Relaxed crystal structures

Ag3TaO4 (C2/c), relaxed in r2SCAN:
{"group": "C2/c", "cell": {"a": 9.761, "b": 10.541, "c": 9.835, "beta": 118.45}, "sites": [["Ag", "8f", 0.0242, 0.1206, 0.0997], ["Ag", "8f", 0.1747, 0.3321, 0.3637], ["Ag", "8f", 0.1454, 0.1217, 0.8896], ["Ta", "8f", 0.0785, 0.3991, 0.6404], ["O", "8f", 0.0175, 0.4131, 0.0942], ["O", "8f", 0.0945, 0.2172, 0.616], ["O", "8f", 0.1332, 0.3846, 0.8628], ["O", "8f", 0.2128, 0.0557, 0.3056]]}

Li3TaO4 (C2/m), relaxed in r2SCAN:
{"group": "C2/m", "cell": {"a": 10.326, "b": 11.94, "c": 5.144, "beta": 109.46}, "sites": [["Li", "4g", 0, 0.3773, 0], ["Li", "4e", 0.25, 0.25, 0], ["Li", "2c", 0, 0, 0.5], ["Li", "2d", 0, 0.5, 0.5], ["Li", "4h", 0, 0.2725, 0.5], ["Li", "8j", 0.261, 0.1349, 0.5173], ["Ta", "4g", 0, 0.1413, 0], ["Ta", "4i", 0.2705, 0, 0.0164], ["O", "4i", 0.1165, 0, 0.2189], ["O", "4i", 0.6355, 0, 0.2375], ["O", "8j", 0.1162, 0.2433, 0.246], ["O", "8j", 0.3682, 0.1179, 0.2432], ["O", "8j", 0.8752, 0.118, 0.2176]]}

Ag3PaO4 (C2/m), relaxed in r2SCAN:
{"group": "C2/m", "cell": {"a": 11.981, "b": 14.375, "c": 5.608, "beta": 98.03}, "sites": [["Ag", "4g", 0, 0.3832, 0], ["Ag", "4e", 0.25, 0.25, 0], ["Ag", "2c", 0, 0, 0.5], ["Ag", "2d", 0, 0.5, 0.5], ["Ag", "4h", 0, 0.2953, 0.5], ["Ag", "8j", 0.261, 0.1514, 0.4857], ["Pa", "4g", 0, 0.1309, 0], ["Pa", "4i", 0.2546, 0, -0.067], ["O", "4i", 0.1017, 0, 0.1498], ["O", "4i", 0.6578, 0, 0.3712], ["O", "8j", 0.0948, 0.2226, 0.2373], ["O", "8j", 0.3416, 0.111, 0.1316], ["O", "8j", 0.8698, 0.1069, 0.2337]]}

Ag3NbO4 (C2/c), relaxed in r2SCAN:
{"group": "C2/c", "cell": {"a": 9.718, "b": 10.495, "c": 9.907, "beta": 118.55}, "sites": [["Ag", "8f", 0.0222, 0.1205, 0.0985], ["Ag", "8f", 0.1755, 0.3341, 0.3653], ["Ag", "8f", 0.1458, 0.1246, 0.8906], ["Nb", "8f", 0.081, 0.4008, 0.6429], ["O", "8f", 0.0153, 0.4129, 0.0931], ["O", "8f", 0.0954, 0.2181, 0.6152], ["O", "8f", 0.1344, 0.3837, 0.8626], ["O", "8f", 0.2105, 0.0517, 0.3018]]}

Ag3NbO4 (P-1), relaxed in r2SCAN:
{"group": "P-1", "cell": {"a": 8.868, "b": 9.111, "c": 5.841, "alpha": 89.07, "beta": 85.59, "gamma": 101.47}, "sites": [["Ag", "2i", 0.6166, 0.3957, -0.0143], ["Ag", "1c", 0, 0.5, 0], ["Ag", "1d", 0.5, 0, 0], ["Ag", "1b", 0, 0, 0.5], ["Ag", "1h", 0.5, 0.5, 0.5], ["Ag", "2i", 0.7112, 0.2974, 0.5337], ["Ag", "2i", 0.0847, 0.3755, 0.4844], ["Ag", "2i", 0.3843, 0.1011, 0.461], ["Nb", "2i", 0.8643, 0.1223, 0.0062], ["Nb", "2i", 0.2439, 0.2502, 0.961], ["O", "2i", 0.0745, 0.0926, 0.1515], ["O", "2i", 0.6636, 0.6446, 0.3076], ["O", "2i", 0.8162, 0.2693, 0.1936], ["O", "2i", 0.2817, 0.883, 0.2136], ["O", "2i", 0.1958, 0.419, 0.1388], ["O", "2i", 0.4158, 0.2316, 0.1264], ["O", "2i", 0.75, 0.9488, 0.2034], ["O", "2i", 0.9683, 0.7582, 0.2004]]}
